Relaxed structures: Ag(001) on SnO2(100) (rutile structure)

The metal film is strained to fit the substrate, and the learned potential PET-MAD placed it. DFT then relaxed the substrate's upper half and the film's two nearest planes, with the rest of the film rigid.

The substrate's slab alone (48 O and 24 Sn atoms), relaxed in r2SCAN+rVV10:
72
Lattice="0 -6.3949 0 14.2379 -3.1974 0 0 0 28.7044" pbc="T T F"
O 10.163 -7.993 5.5
O 0.671 -4.796 5.5
O 5.417 -4.796 5.5
O 10.163 -4.796 5.5
O 0.671 -1.598 5.5
O 5.417 -1.598 5.5
Sn 0.063 -6.394 6.531
Sn 4.809 -6.394 6.531
Sn 9.555 -6.394 6.531
Sn 0.063 -3.197 6.531
Sn 4.809 -3.197 6.531
Sn 9.555 -3.197 6.531
O 8.447 -7.993 7.392
O 13.193 -7.993 7.392
O 3.701 -4.796 7.392
O 8.447 -4.796 7.392
O 13.193 -4.796 7.392
O 3.701 -1.599 7.392
O 1.403 -6.395 8.046
O 6.149 -6.395 8.046
O 10.895 -6.395 8.046
O 1.403 -3.197 8.046
O 6.149 -3.197 8.046
O 10.895 -3.197 8.046
Sn 11.864 -7.994 8.936
Sn 2.372 -4.796 8.936
Sn 7.118 -4.796 8.936
Sn 11.864 -4.796 8.936
Sn 2.372 -1.599 8.936
Sn 7.118 -1.599 8.936
O 3.295 -6.395 9.857
O 8.041 -6.395 9.857
O 12.787 -6.395 9.857
O 3.295 -3.197 9.857
O 8.041 -3.197 9.857
O 12.787 -3.197 9.857
O 10.414 -7.994 10.386
O 0.922 -4.796 10.386
O 5.668 -4.796 10.386
O 10.414 -4.796 10.386
O 0.922 -1.599 10.386
O 5.668 -1.599 10.386
Sn 4.745 -6.395 11.308
Sn 9.491 -6.395 11.308
Sn -0.001 -3.197 11.308
Sn 4.745 -3.197 11.308
Sn 9.491 -3.197 11.308
Sn -0.001 0 11.308
O 8.521 -7.994 12.197
O 13.268 -7.994 12.197
O 3.776 -4.796 12.197
O 8.521 -4.796 12.197
O 13.268 -4.796 12.197
O 3.776 -1.599 12.197
O 1.328 -6.395 12.85
O 6.074 -6.395 12.85
O 10.82 -6.395 12.85
O 1.328 -3.197 12.85
O 6.074 -3.197 12.85
O 10.82 -3.197 12.85
Sn 7.182 -7.994 13.711
Sn 11.928 -7.994 13.711
Sn 2.436 -4.796 13.711
Sn 7.182 -4.796 13.711
Sn 11.928 -4.796 13.711
Sn 2.436 -1.599 13.711
O 3.043 -6.395 14.743
O 7.789 -6.395 14.743
O 12.535 -6.395 14.743
O 3.043 -3.198 14.743
O 7.789 -3.198 14.743
O 12.535 -3.198 14.743

The strained film alone (44 Ag atoms), relaxed in r2SCAN+rVV10:
44
Lattice="0 -6.3949 0 14.2379 -3.1974 0 0 0 28.7044" pbc="T T F"
Ag 12.02 -8.789 17.054
Ag 8.137 -7.335 17.054
Ag 10.726 -6.172 17.054
Ag 4.254 -5.882 17.054
Ag 13.315 -5.01 17.054
Ag 6.843 -4.719 17.054
Ag 0.371 -4.428 17.054
Ag 9.432 -3.556 17.054
Ag 2.96 -3.266 17.054
Ag 5.549 -2.103 17.054
Ag 1.666 -0.65 17.054
Ag 13.963 -9.515 19.065
Ag 10.08 -8.061 19.065
Ag 12.668 -6.899 19.065
Ag 6.197 -6.608 19.065
Ag 8.785 -5.445 19.065
Ag 2.313 -5.155 19.065
Ag 11.374 -4.283 19.065
Ag 4.902 -3.992 19.065
Ag 7.491 -2.829 19.065
Ag 1.019 -2.539 19.065
Ag 3.608 -1.376 19.065
Ag 12.024 -8.786 21.116
Ag 8.14 -7.333 21.116
Ag 10.729 -6.17 21.116
Ag 4.257 -5.88 21.116
Ag 13.318 -5.008 21.116
Ag 6.846 -4.717 21.116
Ag 0.374 -4.426 21.116
Ag 9.435 -3.554 21.116
Ag 2.963 -3.264 21.116
Ag 5.552 -2.101 21.116
Ag 1.669 -0.648 21.116
Ag 13.965 -9.513 23.154
Ag 10.082 -8.06 23.154
Ag 12.671 -6.897 23.154
Ag 6.199 -6.606 23.154
Ag 8.788 -5.444 23.154
Ag 2.316 -5.153 23.154
Ag 11.376 -4.281 23.154
Ag 4.905 -3.99 23.154
Ag 7.493 -2.828 23.154
Ag 1.022 -2.537 23.154
Ag 3.61 -1.374 23.154
